Relaxed structures from a DFT study of Cl on O's site in amorphous In-Zn oxide (In:Zn = 1:3)

They can include metastable forms and reference structures, such as a clean host or a free molecule. Learned potentials proposed many of the starting structures, and made any amorphous part.

A periodic cell (ClIn18O80Zn54, charge +1), relaxed in r2SCAN:
153
Lattice="12.3963 0 0 0 12.3963 0 0 0 12.3963" pbc="T T T"
Zn 5.524 2.01 0.121
O 2.644 4.515 0.071
O 10.408 2.071 0.246
In 10.123 6.798 0.155
O 1.738 7.24 0.19
O 11.113 8.707 0.219
Zn 7.298 4.426 0.344
O 1.573 1.471 0.356
O 9.128 5.003 0.549
Zn 5.216 11.282 0.508
Zn 7.256 8.812 0.714
Zn 3.303 8.212 0.842
Zn 0.6 5.641 0.921
Zn 8.667 2.145 1.128
O 1.225 10.249 1.088
Zn 12.236 1.997 1.188
O 4.648 6.698 1.168
O 5.748 3.72 1.276
O 4.667 0.671 1.353
Zn 12.174 11.501 1.365
O 8.737 8.026 1.556
O 6.555 10.347 1.618
In 3.852 4.675 1.694
Zn 2.773 0.948 1.832
O 12.032 3.839 1.763
In 8.428 11.13 1.995
O 11.39 6.575 2.053
Zn 10.566 8.904 2.096
O 7.914 0.681 2.182
In 10.193 4.619 2.349
O 10.465 10.875 2.313
O 1.897 5.38 2.493
O 12.13 0.619 2.651
O 8.573 3.345 2.744
Zn 5.951 0.65 2.786
O 3.33 8.493 2.792
Zn 1.992 10.025 2.897
O 6.796 6.033 3.013
In 5.256 7.514 3.057
O 2.258 2.353 3.212
Zn 0.934 3.838 3.231
O 2.346 11.914 3.286
In 6.476 4.003 3.433
O 4.421 4.201 3.606
In 8.302 7.331 3.635
In 1.973 7.027 3.671
Zn 8.446 1.718 3.838
Zn 10.831 12.091 3.84
O 10.029 8.544 3.941
O 0.747 8.686 3.912
O 6.539 2.012 4.093
O 9.78 5.667 4.104
In 11.459 7.018 4.24
O 6.63 8.564 4.152
In 1.047 1.001 4.292
O 5.573 11.816 4.265
Zn 3.527 2.955 4.658
O 8.528 11.043 4.673
Zn 3.701 11.669 4.683
O 9.919 1.09 4.844
O 12.391 2.963 4.782
Zn 6.654 10.363 4.776
Cl 3.917 6.526 5.014
O 0.672 5.967 5.093
O 11.837 10.999 5.309
O 3.961 1.196 5.471
Zn 5.87 0.925 5.611
Zn 8.549 5.062 5.551
In 10.066 9.876 5.588
O 2.942 10.138 5.575
O 6.683 4.312 5.726
Zn 10.788 2.548 5.816
O 8.266 6.936 5.821
In 0.943 9.51 5.925
Zn 8.69 0.087 6.083
Zn 0.861 4.167 6.054
O 11.503 8.07 6.23
O 1.187 0.676 6.326
O 2.691 3.54 6.412
O 9.328 3.662 6.534
Zn 5.352 5.237 6.665
O 5.893 9.933 6.661
O 7.257 1.038 6.896
In 7.029 8.165 6.945
In 3.926 8.875 6.88
Zn 7.505 2.955 6.995
Zn 9.837 7.313 6.959
Zn 0.4 6.696 7.148
Zn 12.216 11.978 7.14
In 2.932 1.414 7.234
O 5.16 7.22 7.18
O 1.977 7.978 7.191
O 8.943 9.098 7.192
O 10.039 11.724 7.321
O 11.134 2.291 7.776
O 0.075 4.822 7.755
O 1.001 10.47 7.924
Zn 10.534 4.233 8.079
O 4.206 0.028 8.339
Zn 2.737 4.268 8.257
Zn 5.639 10.993 8.314
O 4.623 4.81 8.414
O 9.879 6.121 8.398
Zn 9.113 10.513 8.541
Zn 10.338 0.769 8.649
Zn 0.325 2.256 8.804
O 7.167 3.601 8.85
O 2.253 2.359 8.943
O 7.076 7.181 8.889
O 4.059 9.719 8.908
Zn 2.638 11.162 8.879
Zn 5.117 6.647 9.037
Zn 1.437 8.611 8.972
O 0.008 7.312 9.115
O 12.164 0.19 9.181
O 7.323 10.424 9.352
Zn 10.623 7.762 9.559
In 8.274 5.612 9.7
O 10.496 9.762 9.728
Zn 12.227 10.705 9.689
Zn 0.185 5.516 9.832
Zn 5.465 3.836 9.886
O 2.009 4.919 9.908
O 9.71 3.958 10.031
O 9.009 0.578 10.051
Zn 7.63 8.595 10.123
Zn 4.263 0.645 10.243
In 8.261 2.484 10.177
O 4.143 7.138 10.59
O 1.215 9.614 10.604
O 2.461 12.197 10.578
O 0.161 2.633 10.745
Zn 4.549 9.095 10.679
O 9.116 7.377 10.774
Zn 7.483 11.707 10.85
O 4.42 2.528 10.896
O 6.586 5.194 11.034
Zn 0.649 0.629 11.066
In 2.259 3.003 11.128
Zn 2.652 6.116 11.265
O 5.74 12.286 11.281
Zn 11.015 3.684 11.53
O 6.321 8.475 11.535
Zn 10.304 10.125 11.627
Zn 10.07 0.403 11.75
O 11.754 5.532 11.657
Zn 5.619 6.641 11.873
Zn 2.272 10.821 11.903
O 11.692 11.74 11.856
O 7.432 2.439 12.041
Zn 0.592 8.714 12.248
O 8.819 11.214 12.221
O 3.92 9.868 12.351

A periodic cell (ClIn18O80Zn54, charge +1), relaxed in HSE06:
153
Lattice="12.3963 0 0 0 12.3963 0 0 0 12.3963" pbc="T T T"
Zn 5.503 2.06 0.133
O 2.708 4.494 0.065
O 10.41 2.075 0.239
In 10.113 6.799 0.156
O 1.741 7.235 0.193
O 11.108 8.696 0.229
O 1.57 1.479 0.369
Zn 7.295 4.44 0.353
Zn 5.211 11.303 0.452
O 9.127 5.017 0.572
Zn 7.221 8.814 0.766
Zn 0.569 5.675 0.947
Zn 3.307 8.203 0.857
Zn 8.677 2.175 1.134
O 1.221 10.24 1.098
Zn 12.23 1.997 1.212
O 4.661 6.695 1.179
O 4.678 0.682 1.334
O 5.743 3.743 1.291
Zn 12.175 11.495 1.378
O 8.725 8.002 1.549
O 6.59 10.426 1.554
In 3.851 4.691 1.708
Zn 2.782 0.952 1.84
O 12.005 3.84 1.787
In 8.457 11.185 1.853
O 11.378 6.577 2.064
Zn 10.528 8.898 2.099
O 7.939 0.694 2.178
O 10.437 10.872 2.305
In 10.18 4.637 2.363
O 1.893 5.387 2.484
O 12.119 0.603 2.675
Zn 5.966 0.607 2.775
O 8.574 3.36 2.753
O 3.323 8.461 2.805
Zn 1.998 10.013 2.903
O 6.784 6.017 3.065
In 5.236 7.472 3.081
O 2.247 2.351 3.219
Zn 0.923 3.843 3.235
O 2.346 11.911 3.293
In 6.453 3.991 3.434
O 4.406 4.215 3.612
In 8.288 7.337 3.628
In 1.965 7.014 3.681
Zn 8.44 1.729 3.837
O 10.022 8.531 3.947
O 0.756 8.672 3.93
Zn 10.801 12.073 3.857
O 6.64 8.612 3.989
O 6.526 2.008 4.061
O 9.766 5.688 4.108
In 11.454 7.016 4.238
In 1.045 1.004 4.286
O 5.576 11.805 4.271
Zn 3.517 2.954 4.661
Zn 3.701 11.67 4.692
O 12.393 2.955 4.791
Zn 6.676 10.353 4.766
O 8.543 11.025 4.765
O 9.903 1.09 4.85
Cl 3.902 6.533 5.032
O 0.66 5.952 5.065
O 11.82 10.96 5.321
O 3.96 1.198 5.48
Zn 8.514 5.069 5.53
Zn 5.874 0.934 5.59
In 10.064 9.841 5.597
O 2.946 10.129 5.586
O 6.673 4.295 5.726
Zn 10.779 2.547 5.815
O 8.208 6.954 5.812
In 0.951 9.505 5.923
Zn 8.7 0.079 6.116
Zn 0.853 4.162 6.064
O 11.49 8.034 6.221
O 1.188 0.656 6.307
O 2.679 3.53 6.418
O 9.332 3.691 6.526
Zn 5.355 5.24 6.662
O 5.897 9.9 6.652
O 7.257 1.055 6.88
Zn 9.812 7.276 6.921
In 3.927 8.865 6.878
Zn 7.523 2.963 7.009
In 7.039 8.171 7.011
Zn 0.39 6.699 7.146
Zn 12.213 11.967 7.134
In 2.915 1.408 7.221
O 5.167 7.222 7.179
O 1.973 7.982 7.177
O 8.964 9.071 7.211
O 10.061 11.733 7.351
O 11.141 2.309 7.776
O 0.073 4.833 7.756
O 1.003 10.463 7.922
Zn 10.53 4.245 8.072
O 4.187 0.019 8.318
Zn 2.749 4.246 8.271
Zn 5.631 10.977 8.303
O 4.629 4.802 8.411
O 9.859 6.132 8.396
Zn 9.142 10.495 8.539
Zn 10.35 0.787 8.646
Zn 0.328 2.251 8.818
O 2.263 2.342 8.94
O 7.187 3.608 8.867
O 7.065 7.179 8.916
O 4.063 9.704 8.901
Zn 2.646 11.158 8.88
Zn 5.105 6.633 9.032
Zn 1.423 8.609 8.962
O 0.009 7.307 9.117
O 12.174 0.2 9.189
O 7.34 10.403 9.329
Zn 10.618 7.76 9.542
In 8.28 5.623 9.71
O 10.52 9.757 9.728
Zn 12.242 10.714 9.678
Zn 0.199 5.523 9.84
Zn 5.477 3.836 9.884
O 2.013 4.907 9.921
O 9.008 0.633 10.037
O 9.713 3.982 10.047
Zn 4.257 0.652 10.221
In 8.271 2.524 10.21
Zn 7.627 8.591 10.155
O 4.143 7.132 10.591
O 1.21 9.607 10.604
O 2.464 12.184 10.584
Zn 4.547 9.085 10.685
O 0.18 2.641 10.754
O 9.124 7.372 10.777
Zn 7.498 11.729 10.787
O 4.42 2.526 10.888
O 6.598 5.199 11.039
Zn 0.673 0.633 11.076
In 2.264 3.009 11.133
O 5.739 12.249 11.208
Zn 2.664 6.1 11.284
Zn 11.03 3.693 11.539
O 6.323 8.473 11.561
Zn 10.35 10.129 11.621
Zn 10.106 0.425 11.702
O 11.752 5.545 11.67
Zn 5.615 6.644 11.868
Zn 2.267 10.796 11.898
O 11.709 11.748 11.865
O 7.426 2.453 12.053
O 8.853 11.239 12.145
Zn 0.59 8.708 12.255
O 3.916 9.859 12.352

A periodic cell (ClIn18O80Zn54, charge -1), relaxed in r2SCAN:
153
Lattice="12.3963 0 0 0 12.3963 0 0 0 12.3963" pbc="T T T"
O 2.631 4.496 0.086
Zn 5.508 2.042 0.16
In 10.111 6.805 0.166
O 1.732 7.234 0.181
O 11.101 8.71 0.197
O 1.537 1.47 0.319
O 10.434 2.102 0.299
Zn 7.288 4.438 0.355
Zn 5.204 11.283 0.519
O 9.096 5.035 0.593
Zn 7.257 8.889 0.722
Zn 3.293 8.182 0.866
Zn 0.603 5.655 0.963
O 1.174 10.211 1.042
Zn 8.669 2.16 1.156
O 4.65 6.69 1.174
Zn 12.281 2.034 1.27
O 5.744 3.738 1.29
O 4.679 0.67 1.365
Zn 12.223 11.558 1.405
O 8.744 8.104 1.564
In 3.829 4.665 1.719
O 6.554 10.403 1.666
Zn 2.74 0.908 1.777
O 12.066 3.865 1.846
O 11.389 6.592 2.028
Zn 10.593 8.954 2.076
In 8.452 11.134 2.125
O 7.932 0.695 2.224
In 10.206 4.628 2.352
O 10.516 10.923 2.352
O 1.919 5.431 2.534
O 12.244 0.658 2.729
Zn 5.96 0.632 2.809
O 8.585 3.359 2.772
O 3.347 8.476 2.814
Zn 1.929 9.941 2.839
O 6.838 6.082 2.972
O 2.292 2.384 3.076
In 5.28 7.53 3.067
O 2.341 11.805 3.12
Zn 0.999 3.869 3.31
In 6.516 4.065 3.452
O 4.441 4.186 3.621
In 8.326 7.381 3.63
In 2.08 7.004 3.824
Zn 8.427 1.745 3.885
O 0.763 8.637 3.917
O 10.073 8.571 3.922
Zn 10.937 12.159 3.876
O 6.492 2.044 4.065
O 9.813 5.711 4.087
O 6.649 8.63 4.145
In 11.507 7.034 4.216
In 1.259 1.012 4.394
O 5.583 11.929 4.402
Zn 3.788 2.678 4.476
Zn 3.718 11.493 4.5
O 8.541 11.059 4.613
O 9.956 1.143 4.847
O 0.174 3.026 4.907
Zn 6.649 10.423 4.851
O 0.696 5.989 5.15
Cl 4.072 6.497 5.062
O 3.319 0.903 5.153
O 11.848 10.999 5.322
O 2.911 10.089 5.53
Zn 8.638 5.114 5.563
In 10.062 9.884 5.574
Zn 5.78 1.138 5.693
O 6.847 4.325 5.668
O 8.293 6.986 5.797
Zn 10.923 2.548 5.856
In 0.918 9.493 5.933
Zn 8.733 0.098 6.056
Zn 1.047 4.226 6.194
O 11.491 8.092 6.239
O 4.628 2.63 6.43
O 1.049 0.869 6.524
O 9.432 3.699 6.516
Zn 5.294 4.415 6.749
O 5.92 9.993 6.685
O 7.326 1.043 6.873
In 6.978 8.134 6.92
In 3.901 8.96 6.921
Zn 7.661 2.935 6.963
Zn 9.825 7.352 6.984
In 3.075 1.377 7.189
Zn 0.383 6.705 7.18
O 5.092 7.375 7.238
O 1.95 7.992 7.201
O 8.899 9.127 7.166
Zn 12.188 11.978 7.152
O 10.045 11.715 7.327
O 11.091 2.272 7.832
O 12.391 4.86 7.821
O 1.001 10.486 7.92
Zn 10.522 4.223 8.126
Zn 2.602 4.342 8.181
O 4.229 0.001 8.35
O 9.854 6.145 8.413
Zn 5.665 10.988 8.36
O 4.527 4.805 8.456
Zn 9.096 10.503 8.537
Zn 10.312 0.752 8.698
Zn 0.388 2.15 8.687
O 2.299 2.418 8.839
O 7.139 3.605 8.811
O 7.058 7.167 8.885
Zn 2.615 11.188 8.899
Zn 5.059 6.63 8.963
Zn 1.446 8.606 8.982
O 4.031 9.757 8.96
O 12.13 0.162 9.238
O 12.393 7.335 9.164
O 7.334 10.422 9.396
Zn 10.598 7.757 9.587
In 8.242 5.611 9.695
O 10.473 9.764 9.745
Zn 12.214 10.676 9.673
Zn 5.421 3.838 9.89
O 1.985 4.928 9.931
Zn 0.151 5.51 9.85
O 8.992 0.583 10.111
O 9.662 3.952 10.054
Zn 7.599 8.575 10.121
In 8.201 2.481 10.172
Zn 4.266 0.642 10.253
O 4.15 7.126 10.585
O 1.217 9.625 10.597
O 2.454 12.217 10.588
O 0.163 2.629 10.66
Zn 4.535 9.08 10.702
O 9.087 7.367 10.794
O 4.414 2.514 10.919
Zn 7.496 11.694 10.907
O 6.569 5.171 11.039
Zn 0.605 0.643 11.071
In 2.242 3.019 11.083
Zn 2.661 6.104 11.275
O 5.728 12.24 11.27
Zn 11.039 3.648 11.488
O 6.315 8.48 11.564
Zn 10.307 10.169 11.648
O 11.733 5.509 11.683
Zn 10.05 0.429 11.821
Zn 5.612 6.636 11.869
Zn 2.263 10.824 11.903
O 11.668 11.761 11.911
O 7.428 2.431 12.065
Zn 0.575 8.693 12.215
O 8.812 11.218 12.298
O 3.903 9.86 12.378

A periodic cell (ClIn18O80Zn54, charge -1), relaxed in HSE06:
153
Lattice="12.3963 0 0 0 12.3963 0 0 0 12.3963" pbc="T T T"
O 2.706 4.476 0.067
Zn 5.495 2.081 0.173
In 10.107 6.803 0.164
O 1.738 7.227 0.177
O 11.097 8.697 0.2
O 1.541 1.476 0.33
O 10.437 2.107 0.295
Zn 7.29 4.449 0.367
Zn 5.205 11.298 0.478
O 9.098 5.051 0.618
Zn 7.233 8.889 0.761
Zn 3.299 8.169 0.877
Zn 0.576 5.689 0.98
O 1.174 10.196 1.053
Zn 8.681 2.181 1.164
O 4.665 6.685 1.186
Zn 12.287 2.04 1.289
O 5.746 3.754 1.306
O 4.694 0.676 1.352
Zn 12.232 11.552 1.415
O 8.735 8.085 1.56
O 6.591 10.467 1.621
In 3.831 4.675 1.726
Zn 2.75 0.916 1.792
O 12.039 3.873 1.863
O 11.376 6.603 2.04
In 8.48 11.173 2.033
Zn 10.572 8.937 2.079
O 7.954 0.706 2.225
O 10.503 10.911 2.348
In 10.195 4.647 2.368
O 1.918 5.438 2.517
O 12.242 0.647 2.745
Zn 5.971 0.602 2.81
O 8.587 3.372 2.779
O 3.34 8.443 2.825
Zn 1.943 9.932 2.846
O 6.829 6.064 3.011
O 2.284 2.397 3.08
In 5.257 7.479 3.096
O 2.341 11.804 3.125
Zn 0.984 3.884 3.316
In 6.499 4.051 3.458
O 4.433 4.206 3.621
In 8.307 7.388 3.624
In 2.063 6.99 3.825
Zn 8.428 1.755 3.884
O 0.767 8.628 3.93
O 10.06 8.555 3.927
Zn 10.928 12.149 3.888
O 6.487 2.039 4.046
O 6.641 8.658 4.023
O 9.795 5.731 4.089
In 11.495 7.035 4.221
In 1.257 1.036 4.393
O 5.575 11.919 4.408
Zn 3.76 2.713 4.503
Zn 3.701 11.51 4.527
O 8.551 11.05 4.655
O 9.953 1.145 4.849
Zn 6.657 10.411 4.834
O 0.169 3.02 4.904
O 0.674 5.972 5.109
Cl 4.044 6.502 5.078
O 3.297 0.922 5.154
O 11.827 10.961 5.332
Zn 8.602 5.122 5.548
O 2.906 10.082 5.545
In 10.052 9.861 5.567
Zn 5.798 1.135 5.685
O 6.835 4.309 5.669
O 8.243 7.003 5.788
Zn 10.921 2.557 5.86
In 0.915 9.482 5.931
Zn 8.753 0.087 6.069
Zn 1.095 4.199 6.199
O 11.482 8.064 6.229
O 4.641 2.6 6.433
O 1.043 0.85 6.506
O 9.429 3.722 6.506
Zn 5.268 4.394 6.738
O 5.926 9.969 6.675
O 7.347 1.054 6.857
In 3.895 8.95 6.918
Zn 7.671 2.941 6.977
Zn 9.806 7.333 6.951
In 6.982 8.139 6.97
In 3.056 1.397 7.183
Zn 0.382 6.682 7.164
O 5.094 7.383 7.233
O 1.939 7.992 7.183
O 8.911 9.116 7.165
Zn 12.188 11.97 7.151
O 10.06 11.721 7.351
O 11.088 2.286 7.837
O 12.359 4.866 7.826
O 0.995 10.475 7.92
Zn 10.506 4.243 8.114
Zn 2.624 4.321 8.167
Zn 5.653 10.976 8.348
O 4.205 12.393 8.323
O 9.814 6.168 8.411
O 4.555 4.792 8.468
Zn 9.118 10.487 8.533
Zn 10.326 0.761 8.697
Zn 0.384 2.174 8.7
O 7.168 3.597 8.836
O 2.308 2.377 8.875
O 7.045 7.172 8.906
O 4.034 9.749 8.948
Zn 2.618 11.188 8.895
Zn 5.047 6.619 8.952
Zn 1.414 8.605 8.963
O 12.138 0.17 9.248
O 12.383 7.33 9.161
O 7.35 10.411 9.379
Zn 10.591 7.753 9.58
In 8.24 5.626 9.706
Zn 12.219 10.686 9.674
Zn 0.165 5.504 9.83
O 10.483 9.76 9.752
Zn 5.443 3.829 9.894
O 1.996 4.916 9.927
O 8.996 0.629 10.107
O 9.667 3.986 10.073
Zn 7.595 8.576 10.146
Zn 4.258 0.643 10.233
In 8.229 2.519 10.21
O 4.151 7.125 10.582
O 1.209 9.614 10.594
O 2.457 12.196 10.597
O 0.178 2.641 10.675
Zn 4.53 9.075 10.702
O 9.088 7.363 10.802
O 4.427 2.504 10.916
Zn 7.512 11.71 10.867
O 6.586 5.177 11.049
Zn 0.631 0.65 11.074
In 2.255 3.025 11.075
O 5.723 12.193 11.206
Zn 2.669 6.089 11.278
Zn 11.056 3.662 11.499
O 6.316 8.482 11.584
O 11.737 5.525 11.688
Zn 10.337 10.172 11.651
Zn 10.084 0.444 11.791
Zn 5.608 6.643 11.861
Zn 2.26 10.793 11.899
O 11.687 11.765 11.918
O 7.429 2.442 12.078
Zn 0.576 8.685 12.217
O 8.84 11.244 12.257
O 3.903 9.849 12.381
